Relaxed structures from a DFT study of Zn on Sn's site in free-standing monolayer SnSe (puckered)

They can include metastable forms and reference structures, such as a clean host or a free molecule. Learned potentials proposed many of the starting structures, and made any amorphous part.

A slab (Se50Sn49Zn, charge +1, net moment 1 μB), relaxed in HSE06:
100
Lattice="20.9809 0 0 0 22.5508 0 0 0 19" pbc="T T F"
Se 2.16 2.654 7.873
Sn 20.937 0.009 8.105
Sn 4.231 4.544 8.07
Sn 12.582 0.042 8.231
Sn 4.146 0.126 8.231
Sn 8.367 0.051 8.233
Sn 16.777 0.056 8.228
Sn 8.407 4.547 8.227
Sn 8.403 9.097 8.23
Sn 0.01 13.57 8.225
Sn 4.198 13.572 8.21
Sn 8.368 13.583 8.231
Sn 16.817 13.57 8.232
Sn -0.002 18.081 8.179
Sn 4.193 18.094 8.183
Sn 8.397 18.088 8.236
Sn 12.591 18.097 8.233
Sn 16.777 18.087 8.205
Se 6.307 2.659 8.337
Sn 0.114 4.466 8.35
Sn 12.588 4.552 8.262
Sn 16.796 4.591 8.273
Sn 0.046 9.035 8.263
Sn 4.177 9.027 8.274
Sn 12.57 9.09 8.255
Sn 16.796 9.059 8.301
Sn 12.607 13.573 8.263
Se 2.097 20.733 8.319
Se 18.856 20.686 8.339
Se 10.493 2.66 8.397
Se 14.711 2.693 8.43
Se 18.884 2.692 8.392
Se 6.327 7.216 8.376
Se 10.498 7.195 8.426
Se 14.676 7.215 8.431
Se 18.929 7.153 8.434
Se 14.737 11.638 8.42
Se 2.111 11.699 8.405
Se 6.284 11.677 8.41
Se 10.501 11.725 8.409
Se 18.886 11.681 8.434
Se 2.096 16.199 8.36
Se 6.309 16.217 8.374
Se 10.499 16.176 8.403
Se 14.676 16.207 8.406
Se 18.882 16.201 8.367
Se 10.487 20.721 8.393
Se 14.682 20.705 8.37
Se 6.243 20.751 8.424
Se 2.083 7.111 8.465
Zn 1.902 2.116 10.301
Se 0.052 0.448 10.763
Se 4.308 4.881 10.769
Se 0.009 18.476 10.849
Se 8.343 0.417 10.892
Se 12.592 0.411 10.904
Se 16.798 0.394 10.894
Se 3.922 0.698 10.867
Se 8.398 4.909 10.894
Se 12.565 4.909 10.927
Se 16.764 5.027 10.945
Se 4.19 9.413 10.937
Se 0.036 9.472 10.924
Se 8.39 9.452 10.903
Se 12.573 9.487 10.933
Se 12.636 13.905 10.947
Se 0.004 13.954 10.898
Se 4.2 13.973 10.885
Se 8.384 13.96 10.909
Se 16.797 13.977 10.901
Se 4.18 18.463 10.855
Se 8.379 18.474 10.915
Se 12.578 18.477 10.902
Se 16.795 18.465 10.882
Sn 6.18 2.34 11.036
Se 0.605 4.203 10.996
Sn 6.306 6.8 11.049
Se 16.891 9.323 11.008
Sn 2.104 15.857 11.03
Sn 6.279 15.863 11.043
Sn 18.893 15.857 11.037
Sn 2.081 20.394 11.001
Sn 14.69 20.36 11.045
Sn 18.882 20.352 11.016
Sn 10.446 2.276 11.077
Sn 14.693 2.268 11.097
Sn 18.96 2.283 11.065
Sn 2.152 6.523 11.127
Sn 10.463 6.79 11.096
Sn 14.607 6.825 11.109
Sn 18.664 7.046 11.093
Sn 2.128 11.336 11.078
Sn 6.27 11.301 11.08
Sn 18.965 11.338 11.105
Sn 10.444 11.358 11.08
Sn 14.616 11.363 11.071
Sn 10.492 15.814 11.062
Sn 14.713 15.854 11.071
Sn 6.286 20.335 11.078
Sn 10.484 20.376 11.065

A slab (Se50Sn49Zn), relaxed in HSE06:
100
Lattice="20.9809 0 0 0 22.5508 0 0 0 19" pbc="T T F"
Se 2.186 2.605 7.825
Sn 4.252 4.489 8.006
Sn 20.943 22.509 8.106
Sn 16.779 0.004 8.232
Sn 4.164 0.058 8.207
Sn 0.123 4.426 8.217
Sn 8.419 4.499 8.179
Sn 12.592 4.502 8.225
Sn 16.804 4.539 8.228
Sn 0.054 9.004 8.247
Sn 4.194 9.008 8.245
Sn 8.415 9.075 8.226
Sn 0.007 18.045 8.248
Sn 8.378 22.539 8.245
Se 6.333 2.626 8.34
Sn 16.804 9.032 8.287
Sn 12.58 9.069 8.253
Sn 16.827 13.55 8.3
Sn 0.02 13.552 8.282
Sn 4.208 13.554 8.268
Sn 8.38 13.571 8.298
Sn 12.617 13.561 8.341
Sn 4.204 18.063 8.264
Sn 8.406 18.055 8.326
Sn 12.6 18.062 8.316
Sn 16.788 18.057 8.289
Sn 12.59 22.538 8.256
Se 10.503 2.618 8.405
Se 18.876 2.647 8.371
Se 14.711 2.656 8.431
Se 2.103 7.104 8.432
Se 18.931 7.133 8.421
Se 6.343 7.201 8.364
Se 10.511 7.186 8.427
Se 14.677 7.199 8.432
Se 18.862 20.646 8.396
Se 2.1 20.688 8.368
Se 14.745 11.631 8.481
Se 2.119 11.687 8.452
Se 6.298 11.671 8.466
Se 10.512 11.718 8.475
Se 18.894 11.668 8.483
Se 10.513 16.146 8.514
Se 2.105 16.172 8.457
Se 6.32 16.19 8.478
Se 14.688 16.181 8.514
Se 18.888 16.175 8.472
Se 6.268 20.687 8.491
Se 10.499 20.675 8.476
Se 14.684 20.658 8.452
Zn 1.911 2.101 10.247
Se 0.068 0.443 10.748
Se 4.304 4.842 10.702
Se 3.928 0.683 10.83
Se 8.407 4.883 10.843
Se 8.35 0.401 10.892
Se 12.598 0.397 10.918
Se 16.802 0.378 10.887
Se 0.585 4.203 10.882
Se 12.571 4.882 10.887
Se 16.771 4.986 10.9
Se 0.05 9.424 10.908
Se 4.201 9.373 10.91
Se 8.398 9.411 10.9
Se 12.583 9.449 10.934
Se 0.012 13.917 10.949
Se 4.205 13.938 10.936
Se 4.183 18.449 10.921
Se 0.019 18.464 10.903
Sn 6.184 2.314 11.027
Sn 18.971 2.276 11.035
Sn 6.302 6.751 11.02
Se 16.902 9.28 10.995
Se 8.392 13.931 10.971
Se 12.654 13.871 11.021
Se 16.811 13.943 10.964
Se 8.391 18.449 10.994
Se 12.588 18.456 10.975
Se 16.812 18.457 10.952
Sn 14.705 2.245 11.092
Sn 10.451 2.253 11.077
Sn 2.151 6.489 11.075
Sn 10.468 6.756 11.082
Sn 14.618 6.781 11.093
Sn 18.68 6.995 11.067
Sn 2.141 11.28 11.114
Sn 6.274 11.25 11.125
Sn 10.449 11.306 11.133
Sn 14.631 11.308 11.121
Sn 18.979 11.277 11.142
Sn 2.11 15.812 11.124
Sn 6.283 15.817 11.144
Sn 18.909 15.812 11.139
Sn 6.294 20.303 11.142
Sn 10.498 20.342 11.146
Sn 14.704 20.338 11.126
Sn 18.898 20.338 11.074
Sn 2.086 20.383 11.05
Sn 10.503 15.769 11.169
Sn 14.729 15.808 11.175

A slab (Se50Sn49Zn, charge -1, net moment 1 μB), relaxed in HSE06:
100
Lattice="20.9809 0 0 0 22.5508 0 0 0 19" pbc="T T F"
Se 2.153 2.575 7.823
Se 18.8 7.301 7.845
Sn 4.176 4.433 7.884
Sn 16.846 4.449 7.95
Sn 0.049 8.976 7.944
Sn 12.596 9.022 7.94
Sn 16.738 9.132 7.862
Sn 20.951 22.547 7.949
Sn 8.364 0.007 8.038
Sn 12.587 0.013 8.031
Sn 16.79 0.013 8.05
Sn 4.111 0.157 8.027
Sn 8.399 4.506 7.993
Sn 12.608 4.528 7.989
Sn 8.392 9.066 7.984
Sn 4.192 13.536 8.021
Sn 8.356 13.533 8.017
Sn 0.012 13.557 7.99
Sn 12.566 13.618 8.019
Sn 16.785 13.576 7.972
Sn 0.012 18.074 8.009
Sn 4.204 18.094 8.025
Sn 12.553 18.07 8.039
Sn 16.778 18.077 8.018
Se 14.689 7.164 8.093
Sn 4.102 8.906 8.083
Se 18.892 11.69 8.133
Sn 8.353 18.12 8.067
Se 6.329 2.607 8.188
Se 10.503 2.649 8.185
Se 14.706 2.632 8.176
Se 6.321 7.194 8.169
Se 10.501 7.163 8.154
Se 6.264 11.631 8.198
Se 2.104 11.688 8.187
Se 10.486 11.709 8.174
Se 14.656 11.75 8.16
Se 2.113 16.201 8.193
Se 6.297 16.214 8.218
Se 10.443 16.211 8.219
Se 14.67 16.196 8.196
Se 18.887 16.206 8.18
Se 18.856 20.648 8.174
Se 2.099 20.715 8.17
Se 6.275 20.72 8.247
Se 10.504 20.688 8.234
Se 14.682 20.684 8.208
Se 18.918 2.59 8.306
Se 2.032 6.988 8.385
Sn 0.004 4.515 8.636
Zn 1.991 1.985 10.234
Sn 19.136 6.539 10.398
Se 16.798 9.391 10.542
Se 0.046 0.346 10.611
Se 4.367 4.839 10.576
Se 8.431 4.911 10.648
Se 12.635 4.925 10.64
Se 16.853 4.967 10.576
Se 8.413 9.426 10.646
Se 12.61 9.425 10.601
Se 20.938 9.394 10.599
Se 16.79 13.942 10.635
Se 16.772 0.338 10.715
Se 8.399 0.398 10.694
Se 12.61 0.424 10.691
Se 4.013 0.581 10.7
Se 4.166 9.382 10.717
Se -0.001 13.934 10.653
Se 4.194 13.925 10.682
Se 8.37 13.917 10.678
Se 12.572 13.95 10.686
Se 0.012 18.447 10.669
Se 12.576 18.427 10.7
Se 16.785 18.436 10.683
Se 4.192 18.453 10.685
Se 8.374 18.472 10.74
Sn 10.482 2.284 10.85
Sn 14.716 2.271 10.841
Sn 6.337 6.776 10.826
Sn 10.533 6.786 10.817
Sn 14.761 6.828 10.761
Sn 2.051 11.238 10.844
Sn 10.509 11.297 10.827
Sn 14.731 11.271 10.808
Sn 18.886 11.256 10.792
Sn 18.885 15.803 10.839
Sn 18.892 20.313 10.84
Sn 2.091 20.36 10.839
Sn 6.229 2.286 10.865
Sn 6.267 11.252 10.859
Sn 2.098 15.804 10.851
Sn 6.279 15.798 10.874
Sn 10.468 15.803 10.873
Sn 14.686 15.81 10.853
Sn 6.281 20.335 10.887
Sn 10.485 20.331 10.894
Sn 14.687 20.306 10.873
Sn 18.954 2.176 10.958
Sn 2.179 6.38 11.056
Se 0.82 3.935 11.177

A slab (Se50Sn49Zn, charge -1, net moment 1 μB), relaxed in HSE06:
100
Lattice="20.9809 0 0 0 22.5508 0 0 0 19" pbc="T T F"
Se 2.098 2.733 8.016
Sn 0.006 4.596 8.035
Sn 4.19 4.595 8.035
Sn 4.242 0.016 8.068
Sn 8.373 0.046 8.113
Sn 12.589 0.033 8.107
Sn 16.805 0.046 8.112
Sn 20.935 0.015 8.068
Sn 12.589 4.539 8.094
Sn 8.364 4.554 8.08
Sn 16.814 4.555 8.08
Sn 0.013 9.094 8.123
Sn 4.184 9.094 8.122
Sn 8.376 9.071 8.127
Sn 12.589 9.053 8.115
Sn 16.802 9.071 8.127
Sn 8.374 13.574 8.147
Sn 12.589 13.563 8.147
Sn 16.804 13.574 8.147
Sn 0.021 18.082 8.138
Sn 4.175 18.081 8.138
Sn 8.379 18.07 8.143
Sn 12.589 18.082 8.144
Sn 16.798 18.07 8.144
Se 6.279 2.652 8.218
Se 18.899 2.653 8.218
Sn 0.003 13.589 8.158
Sn 4.193 13.589 8.157
Se 10.476 2.666 8.254
Se 14.701 2.666 8.254
Se 2.099 7.185 8.254
Se 6.29 7.196 8.288
Se 10.488 7.178 8.269
Se 14.69 7.178 8.269
Se 18.888 7.196 8.288
Se 2.098 11.686 8.314
Se 6.295 11.685 8.313
Se 10.492 11.696 8.306
Se 14.686 11.696 8.306
Se 18.883 11.685 8.314
Se 2.098 16.164 8.317
Se 6.294 16.18 8.313
Se 10.491 16.205 8.319
Se 14.687 16.205 8.32
Se 18.883 16.179 8.313
Se 2.098 20.675 8.258
Se 6.293 20.67 8.298
Se 10.483 20.712 8.287
Se 14.695 20.712 8.287
Se 18.884 20.669 8.297
Zn 2.097 1.589 10.109
Se 0.053 0.473 10.749
Se 4.143 0.474 10.749
Se 0.019 4.888 10.704
Se 4.179 4.888 10.704
Se 8.385 4.898 10.744
Se 16.793 4.899 10.743
Se 8.365 0.426 10.766
Se 12.589 0.41 10.765
Se 16.813 0.427 10.765
Se 12.589 4.893 10.755
Se 4.201 9.429 10.791
Se 8.408 9.414 10.791
Se 12.589 9.392 10.784
Se 16.769 9.414 10.791
Se 20.977 9.429 10.791
Se 4.208 13.943 10.821
Se 8.411 13.928 10.814
Se 12.589 13.93 10.813
Se 16.766 13.928 10.814
Se 20.97 13.943 10.822
Se 4.201 18.445 10.799
Se 20.977 18.445 10.799
Se 8.403 18.458 10.807
Se 12.589 18.464 10.807
Se 16.775 18.459 10.808
Sn 10.477 2.319 10.919
Sn 14.7 2.319 10.919
Sn 6.272 2.37 10.886
Sn 18.906 2.37 10.886
Sn 2.099 6.758 10.91
Sn 6.26 6.765 10.943
Sn 10.503 6.812 10.926
Sn 14.675 6.812 10.926
Sn 18.918 6.765 10.944
Sn 2.099 20.324 10.931
Sn 2.099 11.294 10.973
Sn 6.32 11.297 10.974
Sn 10.502 11.312 10.965
Sn 14.675 11.312 10.965
Sn 18.858 11.296 10.974
Sn 2.099 15.805 10.984
Sn 6.323 15.818 10.976
Sn 10.508 15.833 10.98
Sn 14.669 15.833 10.981
Sn 18.855 15.817 10.976
Sn 6.323 20.313 10.963
Sn 18.854 20.313 10.963
Sn 10.51 20.384 10.952
Sn 14.668 20.384 10.952

A slab (Se50Sn49Zn, charge -2), relaxed in HSE06:
100
Lattice="20.9809 0 0 0 22.5508 0 0 0 19" pbc="T T F"
Se 2.284 2.378 7.791
Sn 4.17 4.369 7.91
Sn 16.728 9.167 7.943
Sn 20.949 0.025 7.978
Sn 4.076 0.221 7.972
Sn 8.409 4.523 8.03
Se 18.767 7.348 7.99
Sn 0.024 8.982 8.041
Sn 12.61 9.043 8.031
Sn 12.608 0.016 8.095
Sn 16.797 0.051 8.135
Sn 12.606 4.531 8.053
Sn 16.844 4.457 8.061
Sn 8.378 9.083 8.053
Sn 0.007 13.567 8.078
Sn 4.19 13.562 8.093
Sn 8.361 13.563 8.101
Sn 16.783 13.589 8.08
Sn 12.555 13.662 8.112
Sn 12.56 18.047 8.132
Sn 0.01 18.097 8.071
Sn 4.21 18.115 8.074
Sn 16.784 18.089 8.106
Sn 8.34 18.17 8.127
Sn 8.387 22.472 8.068
Se 6.366 2.612 8.19
Se 14.675 2.62 8.223
Se 10.506 2.656 8.223
Se 6.308 7.208 8.206
Se 10.5 7.193 8.214
Se 14.681 7.18 8.191
Sn 4.06 8.911 8.159
Se 18.896 11.696 8.229
Se 2.079 20.731 8.166
Se 18.846 20.66 8.219
Se 2.109 11.715 8.259
Se 6.265 11.659 8.268
Se 10.477 11.734 8.258
Se 14.646 11.794 8.257
Se 2.105 16.215 8.25
Se 6.293 16.24 8.276
Se 10.483 16.193 8.322
Se 14.693 16.183 8.293
Se 18.89 16.224 8.261
Se 6.398 20.565 8.272
Se 10.541 20.653 8.295
Se 14.698 20.7 8.282
Se 18.884 2.603 8.358
Se 2.023 6.991 8.425
Sn 20.789 4.701 8.792
Zn 2.038 1.969 10.224
Se 0.049 0.354 10.634
Se 4.369 4.808 10.598
Sn 19.108 6.519 10.573
Se 16.761 9.43 10.616
Se 8.406 0.374 10.714
Se 12.6 0.423 10.749
Se 4.063 0.542 10.672
Se 8.43 4.921 10.684
Se 12.618 4.927 10.703
Se 16.805 4.916 10.68
Se 8.401 9.43 10.714
Se 12.596 9.448 10.688
Se 20.962 9.388 10.693
Se 0.006 13.954 10.737
Se 4.197 13.956 10.749
Se 16.812 13.951 10.744
Se 0.022 18.481 10.724
Se 4.187 18.475 10.727
Se 16.777 0.359 10.799
Se 4.172 9.395 10.79
Se 8.361 13.947 10.759
Se 12.585 13.951 10.783
Se 8.418 18.437 10.816
Se 12.606 18.43 10.79
Se 16.802 18.459 10.764
Sn 2.105 20.408 10.839
Sn 6.238 2.264 10.864
Sn 10.476 2.273 10.88
Sn 14.723 2.284 10.889
Sn 6.314 6.758 10.853
Sn 10.526 6.796 10.87
Sn 14.769 6.81 10.852
Sn 2.046 11.241 10.913
Sn 18.886 11.233 10.883
Sn 6.261 11.264 10.924
Sn 10.501 11.308 10.902
Sn 14.722 11.302 10.899
Sn 2.103 15.833 10.906
Sn 6.281 15.836 10.929
Sn 14.694 15.807 10.947
Sn 18.898 15.824 10.917
Sn 6.318 20.323 10.908
Sn 14.712 20.331 10.942
Sn 18.911 20.359 10.883
Sn 18.991 2.238 10.999
Sn 10.473 15.821 10.962
Sn 10.507 20.314 10.957
Sn 2.156 6.331 11.084
Se 0.881 3.868 11.209

A slab (Se50Sn49Zn, charge +2), relaxed in rev-vdW-DF2:
100
Lattice="21.3365 0 0 0 21.9672 0 0 0 19" pbc="T T F"
Se 2.172 2.535 7.888
Sn 21.293 0.073 8.089
Sn 4.273 4.504 8.116
Sn 0.031 8.877 8.224
Sn 8.536 8.904 8.225
Sn 0.005 13.271 8.18
Sn 4.264 13.278 8.176
Sn 8.516 13.284 8.208
Sn 12.816 13.275 8.225
Sn 17.101 13.276 8.197
Se 19.199 15.719 8.24
Sn 4.257 17.692 8.166
Sn 8.526 17.695 8.235
Sn 12.807 17.698 8.229
Sn 17.056 17.677 8.181
Sn 21.334 17.682 8.172
Se 2.15 20.128 8.235
Sn 8.512 0.123 8.262
Sn 12.789 0.12 8.266
Sn 17.056 0.132 8.265
Sn 4.209 0.202 8.275
Se 6.393 2.53 8.31
Se 19.22 2.553 8.321
Sn 0.084 4.419 8.344
Sn 8.531 4.506 8.308
Sn 12.79 4.508 8.306
Sn 17.066 4.517 8.266
Se 2.125 6.9 8.344
Se 6.434 6.957 8.326
Sn 4.265 8.861 8.257
Sn 12.789 8.894 8.27
Sn 17.091 8.859 8.305
Se 2.147 11.328 8.284
Se 6.402 11.316 8.296
Se 14.976 11.274 8.323
Se 19.205 11.323 8.326
Se 10.694 11.355 8.328
Se 2.139 15.727 8.252
Se 6.428 15.738 8.276
Se 10.671 15.72 8.308
Se 14.926 15.733 8.315
Se 10.664 20.131 8.337
Se 14.932 20.127 8.299
Se 19.178 20.102 8.266
Se 14.946 2.55 8.375
Se 10.664 2.551 8.369
Se 10.671 6.921 8.365
Se 19.264 6.882 8.362
Se 14.941 6.951 8.379
Se 6.346 20.174 8.371
Zn 1.909 2.093 10.345
Se 0.066 0.378 10.807
Se 4.319 4.721 10.848
Se 0.027 9.157 10.943
Se 8.536 9.15 10.946
Se 0.007 13.533 10.91
Se 4.27 13.543 10.907
Se 8.535 13.537 10.941
Se 17.083 13.545 10.925
Se 0.009 17.932 10.894
Se 4.258 17.926 10.895
Se 17.091 17.927 10.913
Se 12.807 0.344 10.986
Se 17.089 0.342 10.975
Se 8.492 0.353 10.975
Se 3.936 0.655 10.955
Se 0.526 4.163 11.023
Se 8.524 4.72 11.016
Se 12.79 4.733 11.019
Se 17.082 4.781 10.986
Se 17.181 9.031 11.047
Se 4.263 9.114 10.973
Se 12.808 9.156 10.994
Sn 2.142 11.095 11.005
Sn 6.383 11.075 11.014
Sn 10.632 11.107 11.048
Sn 14.889 11.116 11.021
Sn 19.281 11.107 11.048
Se 12.846 13.501 10.962
Sn 2.143 15.508 10.968
Sn 6.375 15.511 10.99
Sn 10.67 15.468 11.01
Sn 14.962 15.504 11.029
Sn 19.209 15.505 10.955
Se 8.508 17.946 10.969
Se 12.798 17.936 10.954
Sn 2.109 19.941 10.967
Sn 14.938 19.887 11.022
Sn 19.202 19.882 10.991
Sn 6.285 2.331 11.058
Sn 10.626 2.285 11.103
Sn 14.931 2.285 11.103
Sn 19.267 2.293 11.057
Sn 2.178 6.518 11.074
Sn 6.367 6.676 11.06
Sn 10.632 6.678 11.094
Sn 14.896 6.69 11.112
Sn 19.076 6.805 11.07
Sn 6.397 19.862 11.075
Sn 10.661 19.911 11.06

A slab (Se50Sn49Zn), relaxed in rev-vdW-DF2:
100
Lattice="21.3365 0 0 0 21.9672 0 0 0 19" pbc="T T F"
Se 2.133 2.612 7.963
Sn 4.313 0.052 8.086
Sn 21.292 0.05 8.08
Sn 4.272 4.491 8.057
Sn 8.537 4.486 8.136
Sn 17.068 4.486 8.134
Sn 21.332 4.493 8.055
Sn 4.273 8.883 8.145
Sn 21.331 8.883 8.144
Sn 8.547 0.104 8.163
Sn 12.802 0.091 8.173
Sn 17.059 0.104 8.163
Se 6.401 2.539 8.197
Se 19.202 2.542 8.195
Sn 12.803 4.491 8.168
Se 2.134 6.958 8.208
Sn 8.53 8.879 8.178
Sn 12.801 8.877 8.183
Sn 17.072 8.881 8.178
Sn 4.271 13.269 8.175
Sn 8.541 13.271 8.197
Sn 12.801 13.27 8.21
Sn 17.062 13.271 8.198
Sn 21.332 13.269 8.175
Sn 4.271 17.646 8.157
Sn 21.333 17.646 8.159
Sn 8.546 17.657 8.19
Sn 12.802 17.686 8.215
Sn 17.058 17.656 8.191
Se 2.133 20.109 8.234
Se 14.936 2.55 8.266
Se 10.668 2.551 8.267
Se 10.666 6.939 8.275
Se 14.937 6.941 8.275
Se 6.41 6.955 8.278
Se 19.193 6.955 8.273
Se 2.133 11.335 8.277
Se 6.409 11.342 8.29
Se 10.685 11.336 8.318
Se 14.918 11.335 8.317
Se 19.195 11.342 8.29
Se 2.134 15.722 8.282
Se 6.417 15.716 8.294
Se 10.667 15.74 8.326
Se 14.938 15.739 8.327
Se 19.186 15.715 8.295
Se 6.406 20.118 8.28
Se 10.671 20.121 8.294
Se 14.934 20.122 8.294
Se 19.198 20.117 8.282
Zn 2.131 1.635 10.154
Se 0.108 0.454 10.81
Se 4.155 0.454 10.817
Se 0.039 4.685 10.77
Se 4.228 4.686 10.771
Se 17.092 4.725 10.849
Se 8.506 0.377 10.867
Se 12.802 0.362 10.883
Se 17.1 0.377 10.867
Sn 6.351 2.352 10.916
Sn 19.256 2.354 10.914
Se 8.511 4.725 10.851
Se 12.803 4.746 10.879
Sn 2.133 6.622 10.915
Se 0.004 9.122 10.862
Se 4.263 9.124 10.862
Se 8.533 9.129 10.89
Se 12.801 9.108 10.901
Se 17.071 9.128 10.89
Se 0.002 13.528 10.888
Se 4.265 13.527 10.888
Se 8.541 13.528 10.912
Se 12.802 13.546 10.923
Se 17.063 13.526 10.913
Se 4.272 17.923 10.866
Se 21.332 17.921 10.867
Se 8.514 17.954 10.906
Se 12.803 17.953 10.926
Se 17.09 17.954 10.907
Sn 10.647 2.293 10.984
Sn 14.96 2.293 10.982
Sn 6.321 6.619 10.986
Sn 19.282 6.622 10.982
Sn 10.655 6.668 10.986
Sn 14.951 6.669 10.985
Sn 10.657 11.044 11.028
Sn 14.946 11.044 11.026
Sn 2.134 11.054 10.988
Sn 6.396 11.055 11.001
Sn 19.208 11.054 11.001
Sn 2.134 15.461 10.998
Sn 6.397 15.457 11.008
Sn 10.675 15.461 11.036
Sn 14.93 15.46 11.037
Sn 19.206 15.457 11.009
Sn 6.414 19.847 10.992
Sn 19.191 19.845 10.994
Sn 2.134 19.859 10.957
Sn 10.669 19.899 11.01
Sn 14.935 19.899 11.01

A slab (Se50Sn49Zn, charge -1, net moment 1 μB), relaxed in rev-vdW-DF2:
100
Lattice="21.3365 0 0 0 21.9672 0 0 0 19" pbc="T T F"
Se 2.164 2.496 7.821
Se 19.117 7.038 7.835
Sn 4.222 4.409 7.941
Sn 17.034 8.913 7.905
Sn 21.325 0.054 7.952
Sn 4.171 0.181 8.04
Sn 17.124 4.429 7.983
Sn 8.526 4.458 8.034
Sn 12.808 4.474 8.026
Sn 0.017 8.825 7.96
Sn 12.812 8.846 7.997
Sn 8.537 8.88 8.019
Sn 0.003 13.258 8.02
Sn 17.058 13.278 8.01
Sn 0.009 17.648 8.03
Sn 4.279 17.67 8.046
Sn 17.064 17.668 8.044
Sn 8.502 0.083 8.064
Sn 12.805 0.088 8.064
Sn 17.091 0.093 8.074
Se 6.41 2.509 8.128
Se 10.672 2.525 8.134
Se 14.956 2.528 8.122
Se 10.683 6.917 8.114
Se 14.937 6.902 8.063
Se 6.438 6.952 8.125
Sn 4.221 8.778 8.088
Se 2.142 11.322 8.122
Se 6.391 11.284 8.146
Se 10.685 11.342 8.136
Se 19.207 11.331 8.082
Se 14.903 11.378 8.117
Sn 4.265 13.241 8.054
Sn 8.523 13.245 8.055
Sn 12.789 13.307 8.05
Se 2.153 15.713 8.134
Se 14.925 15.733 8.148
Se 19.205 15.719 8.122
Sn 8.492 17.702 8.094
Sn 12.773 17.68 8.075
Se 2.136 20.096 8.113
Se 19.194 20.073 8.111
Se 19.251 2.503 8.232
Se 6.413 15.721 8.163
Se 10.635 15.747 8.173
Se 6.379 20.13 8.191
Se 10.678 20.118 8.174
Se 14.951 20.113 8.154
Se 2.092 6.823 8.266
Sn 0.023 4.464 8.576
Zn 2.03 1.95 10.277
Sn 19.427 6.483 10.478
Se 17.111 9.062 10.631
Se 0.063 0.288 10.661
Se 4.381 4.703 10.668
Se 8.551 4.723 10.739
Se 12.828 4.728 10.732
Se 17.145 4.773 10.672
Se 8.571 9.131 10.728
Se 12.834 9.113 10.705
Se 21.295 9.091 10.668
Se 0.004 13.51 10.731
Se 17.069 13.521 10.721
Se 0.009 17.897 10.74
Se 8.526 0.345 10.771
Se 17.084 0.308 10.786
Se 12.834 0.366 10.774
Se 4.043 0.534 10.758
Sn 6.327 2.284 10.846
Sn 10.664 2.291 10.845
Sn 14.972 2.289 10.833
Sn 6.405 6.656 10.837
Sn 10.686 6.662 10.826
Sn 15.003 6.675 10.779
Se 4.259 9.093 10.781
Sn 2.099 10.999 10.826
Sn 15.001 11.01 10.813
Sn 19.211 11.012 10.792
Sn 10.694 11.053 10.84
Se 4.268 13.498 10.764
Se 8.534 13.503 10.763
Se 12.802 13.537 10.763
Sn 2.135 15.444 10.843
Sn 19.205 15.444 10.832
Se 4.276 17.904 10.755
Se 12.794 17.918 10.783
Se 17.088 17.915 10.754
Se 8.507 17.955 10.815
Sn 2.129 19.862 10.831
Sn 19.227 19.851 10.825
Sn 19.301 2.216 10.936
Sn 6.392 11.024 10.858
Sn 6.392 15.438 10.869
Sn 10.673 15.448 10.874
Sn 14.94 15.458 10.854
Sn 6.392 19.861 10.882
Sn 10.66 19.877 10.881
Sn 14.952 19.854 10.864
Sn 2.176 6.376 10.992
Se 0.778 3.881 11.179

A slab (Se50Sn49Zn, charge -2), relaxed in rev-vdW-DF2:
100
Lattice="21.3365 0 0 0 21.9672 0 0 0 19" pbc="T T F"
Se 2.243 2.373 7.775
Sn 21.333 0.081 7.908
Sn 4.137 0.215 7.924
Sn 4.2 4.357 7.905
Se 19.082 7.057 7.874
Sn 17.018 8.921 7.871
Sn 8.507 0.043 8.016
Sn 12.827 0.093 8.026
Sn 17.144 4.424 8.002
Sn 8.526 4.457 7.993
Sn 12.811 4.467 7.994
Sn 12.82 8.843 7.975
Sn 21.326 8.799 7.962
Sn 8.522 8.87 7.982
Sn 4.258 13.233 8.01
Sn 8.515 13.24 8.017
Sn 21.332 13.246 7.992
Sn 12.771 13.322 7.996
Sn 17.04 13.278 7.99
Sn 0.003 17.656 7.99
Sn 4.28 17.671 7.996
Sn 8.476 17.724 8.032
Sn 12.764 17.669 8.042
Sn 17.068 17.673 8.011
Se 2.114 20.09 8.03
Sn 17.111 0.122 8.069
Se 6.437 2.491 8.052
Se 10.678 2.524 8.082
Se 14.942 2.508 8.083
Se 6.429 6.943 8.087
Se 10.683 6.916 8.076
Se 14.929 6.894 8.052
Sn 4.174 8.74 8.082
Se 2.14 11.319 8.087
Se 6.384 11.274 8.109
Se 10.67 11.337 8.096
Se 19.211 11.316 8.053
Se 14.881 11.403 8.09
Se 2.15 15.708 8.081
Se 6.402 15.722 8.108
Se 10.653 15.742 8.134
Se 14.938 15.717 8.103
Se 19.204 15.72 8.081
Se 6.452 20.055 8.121
Se 10.699 20.094 8.118
Se 14.972 20.127 8.112
Se 19.194 20.069 8.068
Se 19.244 2.514 8.231
Se 2.075 6.771 8.247
Sn 21.222 4.608 8.735
Zn 2.072 1.907 10.233
Sn 19.456 6.451 10.545
Se 0.058 0.269 10.617
Se 4.383 4.676 10.629
Se 17.06 9.099 10.584
Se 8.534 0.327 10.718
Se 12.827 0.355 10.734
Se 4.085 0.479 10.665
Se 8.548 4.717 10.698
Se 12.825 4.721 10.699
Se 17.118 4.735 10.68
Se 8.566 9.117 10.687
Se 12.815 9.117 10.677
Se 21.304 9.072 10.662
Se 0.005 13.511 10.699
Se 4.27 13.496 10.718
Se 8.523 13.513 10.72
Se 12.796 13.537 10.709
Se 17.078 13.515 10.698
Se 0.014 17.895 10.698
Se 4.271 17.909 10.7
Se 12.808 17.913 10.747
Se 17.093 17.909 10.717
Sn 2.132 19.869 10.747
Se 17.089 0.303 10.781
Sn 6.32 2.269 10.767
Sn 10.669 2.278 10.787
Sn 14.989 2.29 10.792
Sn 6.387 6.633 10.794
Sn 10.682 6.659 10.782
Sn 15.022 6.662 10.763
Se 4.255 9.088 10.769
Sn 2.088 10.986 10.789
Sn 6.379 11.013 10.816
Sn 10.687 11.049 10.795
Sn 14.984 11.032 10.786
Sn 19.194 10.983 10.759
Sn 2.135 15.44 10.786
Sn 6.393 15.446 10.81
Sn 14.933 15.448 10.805
Sn 19.207 15.447 10.787
Sn 10.667 15.456 10.824
Se 8.525 17.929 10.762
Sn 6.409 19.849 10.804
Sn 10.669 19.864 10.823
Sn 14.971 19.86 10.817
Sn 19.237 19.862 10.778
Sn 19.335 2.248 10.925
Sn 2.12 6.317 10.975
Se 0.862 3.772 11.225
